Relaxed structures from a DFT study of an O vacancy in amorphous InGaZnO4 (cooled at 3 K/ps)

They can include metastable forms and reference structures, such as a clean host or a free molecule. Learned potentials proposed many of the starting structures, and made any amorphous part.

A periodic cell (Ga24In24O95Zn24, charge +2), relaxed in r2SCAN:
167
Lattice="12.854 0 0 0 12.854 0 0 0 12.854" pbc="T T T"
O 0.285 7.841 0.073
In 6.093 11.907 0.298
O 10.492 0.336 0.574
O 12.533 2.401 0.561
O 5.502 3.292 0.585
O 1.676 12.729 0.748
O 10.606 9.931 0.842
O 8.223 11.515 0.789
In 11.846 11.55 0.811
Ga 11.952 4.129 0.891
Zn 1.502 6.105 0.87
O 10.217 7.14 1.002
Ga 1.809 8.863 0.983
O 7.41 6.589 1.124
Ga 11.652 8.405 1.062
In 5.548 5.661 1.178
In 3.562 0.781 1.266
O 0.419 10.093 1.319
O 2.551 2.622 1.36
O 8.038 2.631 1.515
Zn 9.871 1.855 1.635
Zn 8.669 4.583 1.689
O 3.439 5.237 1.66
O 2.988 10.193 1.724
In 7.018 8.568 1.781
O 5.516 0.425 1.943
O 0.146 5.211 1.864
O 10.52 3.724 2.007
In 0.789 1.615 2.117
O 4.992 7.844 2.066
O 5.935 10.443 2.228
O 1.894 7.498 2.266
In 6.045 2.607 2.534
Zn 8.938 10.897 2.532
O 12.546 12.598 2.546
Ga 4.381 9.524 2.666
In 1.474 11.329 2.685
O 6.058 4.736 2.961
Zn 3.543 6.742 2.985
O 11.873 8.209 2.996
O 8.648 8.972 3.015
O 2.37 0.343 3.11
In 10.021 7.033 3.137
Zn 2.931 3.943 3.153
Zn 6.121 12.092 3.439
O 10.294 1.221 3.453
O 8.697 5.473 3.465
O 4.176 2.534 3.647
In 0.393 6.405 3.604
O 0.044 2.535 3.863
O 7.977 12.094 3.868
O 10.536 10.99 3.998
Ga 11.387 12.682 3.961
In 11.107 3.626 4.076
Ga 6.99 5.721 4.176
O 1.81 4.959 4.341
Ga 3.562 0.99 4.36
O 6.79 2.053 4.403
O 11.393 5.669 4.35
O 3.781 9.494 4.435
O 0.559 10.411 4.421
Ga 11.626 9.44 4.477
In 8.613 1.312 4.629
O 6.759 7.542 4.572
O 4.603 12.347 4.643
O 4.022 6.393 4.754
Zn 8.34 8.541 4.957
O 10.261 8.01 5.138
Zn 1.968 9.133 5.159
O 1.114 7.469 5.279
Zn 8.936 11.322 5.377
Zn 0.687 1.933 5.547
O 12.205 0.216 5.599
In 4.937 8.032 5.641
O 9.944 2.865 5.665
O 2.445 1.209 5.807
O 6.711 4.944 5.817
Ga 2.401 6.111 5.764
Zn 6.237 3.062 5.905
Ga 4.084 11.235 6.008
O 9.242 0.15 6.233
Zn 10.894 6.514 6.213
O 11.732 9.877 6.356
In 0.313 11.4 6.425
O 8.574 9.786 6.507
O 5.38 10.018 6.461
O 2.348 10.657 6.586
Zn 10.919 1.327 6.719
O 3.33 7.389 7.033
O 4.808 2.764 7.126
Ga 3.532 1.499 7.274
O 12.695 2.425 7.279
O 11.26 4.997 7.273
O 1.421 5.388 7.271
Ga 6.836 5.827 7.392
O 4.172 12.577 7.411
O 7.507 2.647 7.533
O 6.217 7.614 7.478
Ga 10.275 9.581 7.458
In 9.43 3.825 7.617
Zn 8.139 0.77 7.742
Ga 0.021 4.28 7.751
In 6.854 9.691 7.792
O 8.551 5.714 7.925
O 9.826 1.664 8.321
O 10.221 7.955 8.264
O 7.12 12.02 8.422
O 2.485 2.301 8.499
Zn 1.585 6.961 8.467
O 10.206 11.095 8.515
O 0.537 12.005 8.499
O 5.676 5.219 8.733
In 4.481 7.045 8.715
In 2.342 10.761 8.784
In 5.899 2.994 8.911
Ga 5.322 12.28 8.862
In 0.701 1.484 9.109
O 1.908 8.766 9.141
Zn 8.749 7.041 9.348
Zn 2.683 4.032 9.415
O 4.349 10.843 9.493
O 5.136 1.079 9.606
O 0.568 3.906 9.561
Zn 8.559 11.226 9.594
O 10.14 3.931 9.73
O 2.964 5.949 9.65
O 7.607 9.492 9.682
Zn 11.302 7.81 9.882
Ga 10.196 2.123 10.035
O 0.153 6.795 10.033
In 11.636 11.516 9.988
O 11.787 1.14 10.192
O 4.858 8.238 10.413
O 11.966 9.525 10.51
O 2.031 0.625 10.581
O 6.909 3.571 10.587
Ga 3.774 1.245 10.841
Zn 6.272 5.366 10.765
O 7.36 6.945 10.805
O 3.667 3.073 10.891
Ga 0.383 5.184 10.911
O 9.967 6.785 10.961
In 0.934 8.682 11.008
Ga 6.627 8.7 11.099
O 2.222 10.65 11.074
Ga 10.101 4.935 11.237
Ga 3.978 9.796 11.168
O 9.608 11.616 11.16
Zn 3.361 6.699 11.451
O 9.374 1.851 11.629
O 12.613 12.111 11.796
Ga 1.654 12.217 11.865
O 11.786 4.704 11.988
O 5.587 10.136 12.045
O 7.155 0.519 12.08
Zn 11.864 1.194 12.138
O 1.857 5.247 12.05
O 4.832 5.629 12.072
O 2.805 8.431 12.215
O 4.205 0.103 12.254
In 7.305 2.624 12.34
Ga 8.935 0.067 12.361
O 8.803 4.891 12.541
Zn 9.161 10.158 12.465
Ga 8.701 6.89 12.563
O 7.919 8.728 12.577
In 3.497 3.909 12.765

A periodic cell (Ga24In24O95Zn24, charge +2), relaxed in HSE06:
167
Lattice="12.854 0 0 0 12.854 0 0 0 12.854" pbc="T T T"
O 0.28 7.859 0.076
In 6.088 11.903 0.294
O 10.489 0.331 0.562
O 12.538 2.394 0.571
O 5.492 3.269 0.595
O 1.679 12.731 0.736
Zn 1.451 6.133 0.849
O 10.626 9.945 0.831
O 8.216 11.518 0.792
In 11.855 11.557 0.801
Ga 11.954 4.115 0.896
O 10.209 7.169 1.005
Ga 1.811 8.871 0.986
O 7.386 6.611 1.104
Ga 11.651 8.417 1.065
In 5.549 5.662 1.187
In 3.559 0.782 1.256
O 0.428 10.109 1.313
O 2.551 2.609 1.368
O 8.032 2.624 1.494
Zn 9.862 1.84 1.64
Zn 8.674 4.569 1.688
O 3.463 5.224 1.677
In 7.01 8.573 1.762
O 2.978 10.182 1.756
O 5.503 0.414 1.934
O 0.126 5.221 1.861
O 10.526 3.705 2.015
In 0.795 1.607 2.114
O 4.997 7.845 2.075
O 5.93 10.434 2.218
O 1.888 7.492 2.252
In 6.048 2.606 2.535
Zn 8.906 10.907 2.548
O 12.546 12.596 2.538
Ga 4.383 9.518 2.675
In 1.467 11.332 2.682
O 6.091 4.732 2.947
Zn 3.537 6.745 2.979
O 11.87 8.216 2.995
O 8.623 8.976 3.007
O 2.369 0.335 3.1
In 10.025 7.046 3.124
Zn 2.955 3.943 3.171
O 8.701 5.503 3.443
Zn 6.109 12.085 3.431
O 10.281 1.191 3.451
O 4.19 2.518 3.645
In 0.404 6.398 3.599
O 0.038 2.515 3.859
O 7.961 12.092 3.889
O 10.537 10.992 4.007
Ga 11.396 12.676 3.959
In 11.123 3.62 4.068
Ga 7.001 5.726 4.172
Ga 3.563 0.977 4.348
O 1.81 4.96 4.34
O 11.405 5.658 4.328
O 6.82 2.074 4.392
O 3.792 9.465 4.44
O 0.557 10.418 4.422
Ga 11.622 9.443 4.473
In 8.62 1.308 4.631
O 6.755 7.532 4.601
O 4.588 12.328 4.641
O 4.007 6.398 4.756
Zn 8.34 8.536 4.95
O 10.262 7.998 5.122
Zn 1.97 9.142 5.145
O 1.121 7.471 5.259
Zn 8.946 11.333 5.388
Zn 0.697 1.924 5.547
O 12.212 0.2 5.599
O 9.96 2.872 5.648
In 4.93 8.02 5.647
O 2.469 1.238 5.798
O 6.717 4.949 5.809
Ga 2.395 6.115 5.763
Zn 6.246 3.069 5.901
Ga 4.088 11.246 6.034
O 9.244 0.165 6.233
Zn 10.918 6.48 6.164
O 11.724 9.871 6.352
In 0.302 11.386 6.431
O 8.574 9.786 6.507
O 5.361 10.008 6.484
O 2.344 10.679 6.594
Zn 10.927 1.341 6.709
O 3.343 7.373 7.044
O 4.829 2.765 7.139
Ga 3.541 1.517 7.273
O 12.713 2.426 7.282
O 11.264 4.985 7.268
O 1.407 5.401 7.262
Ga 6.839 5.822 7.386
O 4.198 12.604 7.399
O 7.523 2.659 7.537
O 6.216 7.606 7.479
Ga 10.272 9.577 7.462
In 9.442 3.827 7.619
Zn 8.152 0.781 7.745
Ga 0.028 4.279 7.753
In 6.854 9.677 7.776
O 8.549 5.699 7.919
O 9.84 1.69 8.316
O 10.21 7.975 8.295
O 7.117 12.041 8.429
O 2.486 2.298 8.502
Zn 1.598 6.957 8.479
O 10.215 11.088 8.523
O 0.526 11.98 8.499
O 5.69 5.215 8.734
In 4.493 7.031 8.716
In 2.325 10.753 8.788
In 5.927 2.993 8.906
Ga 5.321 12.296 8.862
In 0.708 1.489 9.114
O 1.898 8.773 9.146
Zn 8.757 7.021 9.347
Zn 2.684 4.024 9.449
O 4.32 10.875 9.488
O 5.127 1.095 9.608
O 0.572 3.919 9.56
Zn 8.555 11.219 9.586
O 10.125 3.94 9.746
O 2.98 5.949 9.654
O 7.572 9.511 9.665
Zn 11.305 7.812 9.897
Ga 10.204 2.135 10.034
In 11.637 11.492 9.992
O 0.16 6.798 10.051
O 11.802 1.173 10.192
O 4.853 8.246 10.4
O 11.985 9.523 10.517
O 2.032 0.61 10.566
O 6.874 3.553 10.613
Ga 3.766 1.244 10.843
Zn 6.275 5.364 10.778
O 7.356 6.952 10.795
O 3.617 3.06 10.938
Ga 0.387 5.185 10.918
O 9.964 6.786 10.967
In 0.942 8.68 11.01
Ga 6.623 8.703 11.085
O 2.22 10.647 11.08
Ga 3.976 9.805 11.152
O 9.602 11.604 11.156
Ga 10.107 4.944 11.252
Zn 3.374 6.697 11.458
O 9.359 1.83 11.607
O 12.607 12.114 11.786
Ga 1.648 12.216 11.857
O 11.792 4.696 11.994
O 5.579 10.145 12.031
O 7.153 0.5 12.082
Zn 11.857 1.196 12.138
O 1.858 5.253 12.058
O 4.835 5.622 12.092
O 2.795 8.433 12.214
O 4.206 0.114 12.256
Ga 8.937 0.058 12.346
In 7.268 2.585 12.343
Zn 9.159 10.161 12.484
O 8.818 4.919 12.555
Ga 8.696 6.899 12.565
O 7.909 8.733 12.564
In 3.492 3.912 12.793

A periodic cell (Ga24In24O95Zn24, charge +2), relaxed in r2SCAN:
167
Lattice="12.854 0 0 0 12.854 0 0 0 12.854" pbc="T T T"
O 0.228 7.886 0.097
O 5.13 2.676 0.544
In 6.111 11.677 0.514
O 12.417 2.265 0.555
O 10.08 0.074 0.816
Zn 1.2 6.214 0.791
In 11.828 11.698 0.751
O 1.646 12.752 0.812
Ga 11.931 4.03 0.894
O 10.59 10.05 0.934
Ga 1.767 8.874 1.016
O 7.95 10.766 1.007
O 10.334 7.237 1.103
In 3.602 0.956 1.157
O 7.421 6.892 1.198
Ga 11.71 8.588 1.218
In 5.535 6.017 1.268
O 0.346 10.101 1.343
O 7.902 2.582 1.38
O 2.422 2.709 1.399
Zn 9.785 1.794 1.589
Zn 8.565 4.501 1.656
O 3.546 5.225 1.756
In 7.12 8.858 1.792
O 2.923 10.172 1.777
O 5.437 0.282 1.934
O 10.432 3.648 1.911
O 0.185 5.055 1.902
O 4.916 7.873 2.125
In 0.759 1.616 2.167
O 1.78 7.445 2.27
In 6.013 2.579 2.509
O 5.809 10.432 2.465
Zn 9.135 10.86 2.571
O 12.492 12.619 2.553
O 6.25 4.709 2.717
In 1.437 11.384 2.682
Ga 4.284 9.499 2.761
Zn 3.424 6.78 3.004
O 2.356 0.379 3.125
Zn 2.929 3.933 3.13
O 11.886 8.234 3.119
O 8.73 8.925 3.141
In 10.051 7.017 3.244
O 8.743 5.406 3.414
O 10.264 1.276 3.462
Zn 6.097 12.106 3.547
O 4.19 2.534 3.626
In 0.371 6.255 3.682
O 7.981 12.104 3.846
O 12.8 2.533 3.855
In 10.985 3.59 4.008
Ga 11.37 12.74 3.993
Ga 7.042 5.681 4.089
O 10.546 11.012 4.061
O 11.373 5.595 4.28
Ga 3.523 1.016 4.367
O 6.777 2.05 4.375
O 0.568 10.413 4.438
O 3.709 9.394 4.506
Ga 11.609 9.451 4.547
In 8.586 1.283 4.642
O 1.773 4.618 4.613
O 6.747 7.471 4.577
O 3.976 6.287 4.725
O 4.566 12.386 4.727
Zn 8.312 8.503 5.017
Zn 1.887 9.087 5.158
O 1.223 7.325 5.26
O 10.224 7.965 5.263
Zn 1.061 2.813 5.399
Zn 8.906 11.327 5.376
O 12.12 0.177 5.642
In 4.925 7.952 5.633
O 9.911 2.873 5.668
O 6.706 4.898 5.712
O 2.439 1.442 5.804
Zn 6.24 3.033 5.904
Ga 2.469 6.013 5.856
Ga 4.066 11.227 6.051
O 9.207 0.147 6.25
O 11.771 9.866 6.406
O 5.375 10.004 6.408
In 0.32 11.447 6.408
O 8.571 9.812 6.54
Zn 10.987 1.393 6.638
O 2.335 10.648 6.591
Zn 10.534 6.669 6.672
O 4.828 2.733 7.131
O 3.435 7.28 7.097
O 12.842 2.588 7.167
Ga 3.545 1.489 7.264
Ga 6.902 5.815 7.267
O 11.255 5.047 7.358
O 1.535 5.339 7.402
O 6.269 7.603 7.407
Ga 10.278 9.647 7.472
O 4.119 12.558 7.489
O 7.53 2.685 7.563
In 9.459 3.818 7.599
O 8.681 5.811 7.671
Zn 8.19 0.82 7.758
Ga 0.009 4.376 7.818
In 6.81 9.721 7.765
O 9.921 1.734 8.27
O 10.234 7.997 8.285
Zn 1.731 7.007 8.505
O 10.24 11.141 8.543
O 0.6 12.065 8.488
O 7.118 12.133 8.464
O 5.784 5.131 8.589
O 2.626 2.116 8.714
In 4.683 6.959 8.775
In 2.405 10.768 8.757
In 0.655 1.449 8.882
In 5.911 3.008 8.917
Ga 5.328 12.348 8.953
O 1.854 8.823 9.126
Zn 8.732 7.035 9.287
Zn 2.631 4.112 9.416
O 4.419 10.836 9.502
O 0.576 3.933 9.597
O 7.545 9.592 9.635
Zn 8.558 11.258 9.569
O 5.106 1.142 9.709
O 3.064 6.004 9.698
O 10.046 3.949 9.782
Ga 10.22 2.135 10.034
Zn 11.291 7.823 9.956
In 11.682 11.548 10.019
O 11.8 1.164 10.118
O 0.164 6.823 10.056
O 7.092 6.951 10.28
O 4.801 8.25 10.452
O 11.952 9.546 10.543
Ga 3.494 1.466 10.642
O 6.816 3.502 10.7
O 1.631 0.973 10.81
O 3.614 3.262 10.902
Ga 0.369 5.218 10.938
Zn 6.397 5.324 10.901
O 9.916 6.79 10.925
In 0.933 8.723 11.013
Ga 6.642 8.656 11.001
O 2.262 10.711 11.031
Ga 3.987 9.817 11.183
O 9.625 11.561 11.162
Ga 10.051 4.965 11.277
O 9.195 1.798 11.49
Zn 3.432 6.743 11.491
Zn 12.734 1.341 11.825
O 12.697 12.131 11.789
Ga 1.9 12.29 11.918
O 3.779 0.166 12.033
O 11.764 4.706 12.014
O 1.844 5.331 12.085
O 5.565 10.053 12.134
Ga 9.006 0.108 12.193
O 7.163 0.206 12.206
O 4.913 5.63 12.181
O 2.758 8.464 12.24
O 8.081 8.598 12.232
In 6.981 2.298 12.316
Zn 9.2 10.112 12.453
O 8.757 5.082 12.595
In 3.469 3.996 12.837
Ga 8.893 6.988 12.77

A periodic cell (Ga24In24O95Zn24, charge +2), relaxed in HSE06:
167
Lattice="12.854 0 0 0 12.854 0 0 0 12.854" pbc="T T T"
In 3.461 3.998 0.006
O 0.208 7.912 0.109
In 6.131 11.621 0.532
O 12.445 2.259 0.551
O 5.128 2.66 0.553
O 10.072 0.074 0.798
Zn 1.147 6.233 0.78
In 11.827 11.713 0.75
O 1.657 12.748 0.808
Ga 11.938 4.008 0.896
Ga 1.751 8.87 1.023
O 10.587 10.086 0.967
In 3.615 0.949 1.139
O 7.364 6.998 1.121
O 10.319 7.282 1.115
O 7.91 10.652 1.05
Ga 11.701 8.617 1.238
In 5.526 6.048 1.256
O 0.338 10.112 1.348
O 7.892 2.586 1.356
O 2.438 2.689 1.406
Zn 9.759 1.779 1.597
Zn 8.582 4.494 1.641
O 3.573 5.206 1.771
O 2.896 10.157 1.801
O 5.423 0.23 1.903
O 10.439 3.626 1.911
O 0.183 5.043 1.896
In 7.083 8.825 1.998
In 0.776 1.605 2.158
O 4.896 7.862 2.163
O 1.77 7.43 2.268
In 6.02 2.61 2.5
O 5.779 10.407 2.524
O 12.492 12.622 2.545
Zn 9.15 10.84 2.57
O 6.276 4.737 2.676
In 1.426 11.388 2.677
Ga 4.247 9.487 2.783
Zn 3.411 6.759 3.015
O 2.343 0.368 3.128
Zn 2.952 3.913 3.139
O 11.881 8.254 3.132
O 8.766 8.924 3.202
In 10.089 7.017 3.258
O 8.733 5.466 3.362
O 10.261 1.264 3.463
Zn 6.087 12.103 3.545
O 4.213 2.506 3.61
In 0.394 6.21 3.688
O 12.813 2.518 3.844
O 7.977 12.109 3.842
In 11.009 3.566 3.996
Ga 11.382 12.743 3.991
Ga 7.046 5.703 4.062
O 10.555 11.024 4.072
O 11.39 5.567 4.234
O 6.815 2.098 4.349
Ga 3.523 1.001 4.354
O 0.569 10.422 4.447
O 6.736 7.504 4.521
O 3.689 9.341 4.517
In 8.588 1.277 4.633
O 1.781 4.609 4.608
Ga 11.611 9.463 4.552
O 3.973 6.27 4.741
O 4.553 12.372 4.724
Zn 8.337 8.466 5.059
O 1.227 7.306 5.248
Zn 1.872 9.081 5.152
O 10.237 7.929 5.287
Zn 1.068 2.8 5.399
Zn 8.915 11.336 5.367
O 12.124 0.168 5.643
In 4.913 7.937 5.629
O 9.927 2.88 5.651
O 6.731 4.926 5.685
O 2.474 1.464 5.798
Zn 6.258 3.059 5.894
Ga 2.471 6.009 5.867
Ga 4.071 11.256 6.087
O 9.198 0.162 6.239
O 11.766 9.874 6.406
O 5.355 10.001 6.407
In 0.318 11.444 6.411
O 8.579 9.82 6.54
Zn 10.984 1.396 6.623
O 2.337 10.684 6.608
Zn 10.53 6.67 6.73
O 4.858 2.741 7.133
O 3.452 7.27 7.112
O 0.01 2.585 7.179
Ga 3.565 1.515 7.264
Ga 6.914 5.806 7.259
O 11.265 5.029 7.365
O 1.531 5.345 7.401
O 6.275 7.592 7.367
Ga 10.282 9.651 7.481
O 4.166 12.599 7.473
O 7.55 2.711 7.558
In 9.479 3.817 7.594
O 8.686 5.799 7.678
In 6.806 9.7 7.723
Zn 8.197 0.835 7.756
Ga 0.021 4.37 7.829
O 9.931 1.751 8.258
O 10.231 8.01 8.297
Zn 1.759 7.009 8.515
O 0.594 12.06 8.482
O 7.123 12.176 8.487
O 5.787 5.12 8.56
O 10.244 11.133 8.56
O 2.626 2.112 8.713
In 4.713 6.949 8.777
In 2.378 10.765 8.768
In 0.662 1.426 8.871
In 5.943 3.01 8.907
Ga 5.333 12.371 8.956
O 1.833 8.834 9.127
Zn 8.73 7.014 9.311
Zn 2.624 4.117 9.446
O 4.375 10.887 9.498
O 0.579 3.954 9.606
O 7.484 9.614 9.588
Zn 8.544 11.241 9.568
O 5.102 1.168 9.708
O 3.091 6.007 9.697
O 10.031 3.944 9.799
Ga 10.226 2.137 10.022
Zn 11.299 7.827 9.964
In 11.666 11.535 10.039
O 11.805 1.173 10.104
O 0.178 6.833 10.081
O 7.037 6.942 10.227
O 4.791 8.27 10.428
O 11.971 9.55 10.544
Ga 3.481 1.475 10.631
O 6.773 3.489 10.725
O 1.622 0.955 10.786
O 3.559 3.257 10.943
Ga 0.368 5.226 10.949
Zn 6.388 5.32 10.922
O 9.937 6.765 10.896
In 0.937 8.726 11.018
Ga 6.642 8.658 10.975
O 2.256 10.709 11.041
Ga 3.988 9.834 11.16
O 9.61 11.546 11.166
Ga 10.056 4.966 11.289
O 9.167 1.776 11.444
Zn 3.423 6.747 11.491
Zn 12.744 1.344 11.808
O 12.681 12.138 11.792
Ga 1.905 12.295 11.913
O 3.758 0.186 12.018
O 11.765 4.698 12.023
O 8.179 8.585 12.046
O 1.839 5.342 12.097
O 5.561 10.062 12.108
Ga 9.011 0.108 12.171
O 4.9 5.631 12.194
O 2.738 8.464 12.244
O 7.172 0.179 12.251
In 6.948 2.257 12.313
Zn 9.187 10.103 12.488
O 8.765 5.13 12.607
Ga 8.891 7.031 12.772

A periodic cell (Ga24In24O95Zn24), relaxed in r2SCAN:
167
Lattice="12.854 0 0 0 12.854 0 0 0 12.854" pbc="T T T"
In 3.432 3.956 0.02
O 0.265 7.844 0.082
In 6.081 11.79 0.446
O 12.604 2.388 0.477
O 10.644 9.82 0.63
O 5.113 2.767 0.714
O 1.808 12.819 0.75
Ga 11.915 4.059 0.839
Zn 1.307 6.17 0.829
O 10.053 0.032 0.897
In 11.677 11.551 0.871
Ga 1.761 8.883 1.006
O 10.303 7.072 1.091
Ga 11.661 8.405 1.119
O 7.941 10.838 1.064
O 7.413 6.822 1.19
In 3.681 0.956 1.265
In 5.525 5.978 1.26
O 0.391 10.152 1.289
O 7.887 2.659 1.377
O 2.499 2.726 1.542
Zn 8.598 4.54 1.62
In 7.091 8.869 1.646
Zn 9.627 1.738 1.691
O 3.486 5.279 1.733
O 2.933 10.152 1.781
O 10.432 3.602 1.861
O 0.114 5.118 1.884
O 5.572 0.371 2.063
In 0.787 1.656 2.129
O 4.939 7.882 2.096
O 1.778 7.47 2.279
O 5.796 10.464 2.42
O 12.545 12.696 2.474
In 6.099 2.589 2.64
In 1.46 11.419 2.623
O 6.131 4.748 2.813
Ga 4.307 9.507 2.759
Zn 8.874 10.905 2.835
Zn 3.438 6.828 2.994
O 11.867 8.206 3.04
O 2.43 0.375 3.119
O 8.655 8.891 3.07
Zn 3.056 3.95 3.173
In 9.976 7.047 3.25
O 8.707 5.398 3.404
O 10.119 1.163 3.513
In 0.337 6.335 3.65
O 10.674 10.975 3.64
Zn 6.084 12.077 3.581
O 4.286 2.54 3.771
O 12.804 2.541 3.852
In 11.01 3.668 3.902
Ga 11.345 12.697 3.878
Ga 7.015 5.719 4.117
O 11.357 5.659 4.291
O 7.852 11.902 4.266
Ga 3.57 0.99 4.409
O 7.077 2.149 4.38
Ga 11.574 9.509 4.419
O 0.559 10.443 4.37
O 3.722 9.435 4.512
O 1.816 4.673 4.574
O 6.757 7.506 4.629
O 3.97 6.335 4.71
O 4.57 12.343 4.814
In 8.717 1.17 5.03
Zn 8.266 8.692 4.985
Zn 1.859 9.126 5.116
O 1.222 7.363 5.23
O 10.173 8.032 5.208
Zn 1.183 2.921 5.33
O 12.012 0.123 5.566
O 10.062 2.971 5.584
O 6.598 4.934 5.726
In 4.943 7.936 5.676
O 2.469 1.478 5.79
Ga 2.468 6.066 5.843
Zn 6.356 3.021 5.894
Ga 3.985 11.097 6.032
Zn 7.981 11.798 6.239
O 11.671 9.928 6.287
Zn 11.469 1.756 6.414
In 0.271 11.443 6.379
Zn 10.559 6.766 6.639
O 5.254 9.885 6.559
O 8.45 9.878 6.57
O 2.244 10.56 6.579
O 0.202 2.698 7.103
O 3.482 7.228 7.127
O 5.089 2.389 7.159
Ga 3.546 1.476 7.283
Ga 6.942 5.718 7.319
O 11.362 5.197 7.432
O 1.538 5.45 7.375
Ga 10.192 9.733 7.394
O 7.731 2.89 7.506
O 6.287 7.509 7.482
O 3.87 12.461 7.525
Zn 8.573 1.016 7.626
In 9.64 3.929 7.564
O 8.732 5.876 7.62
Ga 0.102 4.425 7.835
In 6.764 9.576 7.906
O 10.341 1.932 7.959
O 6.863 11.776 8.03
O 10.219 8.08 8.243
O 0.575 12.05 8.432
Zn 1.789 7.022 8.534
O 10.166 11.216 8.464
O 2.6 2.289 8.588
O 5.854 5.009 8.668
In 4.712 6.863 8.81
In 2.35 10.839 8.792
Ga 5.253 12.232 8.796
In 6.178 2.799 8.919
In 0.757 1.448 8.996
O 1.954 8.826 9.171
Zn 8.752 7.055 9.258
O 8.528 0.763 9.54
Zn 8.46 11.614 9.505
O 0.602 3.933 9.614
Zn 2.726 3.992 9.564
O 4.312 10.857 9.615
O 5.191 0.994 9.667
O 3.101 5.902 9.734
Ga 10.03 1.9 9.833
O 9.857 3.8 9.759
O 7.544 9.746 9.777
Zn 11.296 7.847 9.901
O 11.826 1.031 9.984
In 11.589 11.581 9.979
O 0.181 6.835 10.058
O 7.127 6.966 10.299
O 12.011 9.581 10.403
O 4.809 8.228 10.454
O 2.048 0.529 10.557
O 6.814 3.426 10.773
Zn 6.428 5.284 10.846
Ga 3.775 1.176 10.864
Ga 0.36 5.221 10.936
O 9.931 6.744 10.872
In 0.942 8.729 11.012
Ga 6.635 8.688 11.023
O 3.565 2.991 11.061
Ga 10.008 4.872 11.197
Ga 3.955 9.793 11.233
O 2.166 10.643 11.18
O 9.649 11.554 11.181
Zn 3.467 6.716 11.505
O 9.949 1.804 11.732
Ga 1.56 12.229 11.918
O 12.519 12.214 11.894
Zn 11.897 1.335 11.953
O 11.722 4.729 11.963
Ga 9.132 0.191 12.142
O 1.84 5.282 12.085
O 4.925 5.554 12.163
O 5.557 10.021 12.185
O 4.371 0.137 12.309
O 7.319 0.322 12.276
O 2.789 8.402 12.268
O 8.025 8.585 12.326
In 6.808 2.301 12.435
Zn 9.102 10.17 12.428
O 8.727 5.048 12.529
Ga 8.868 6.938 12.726
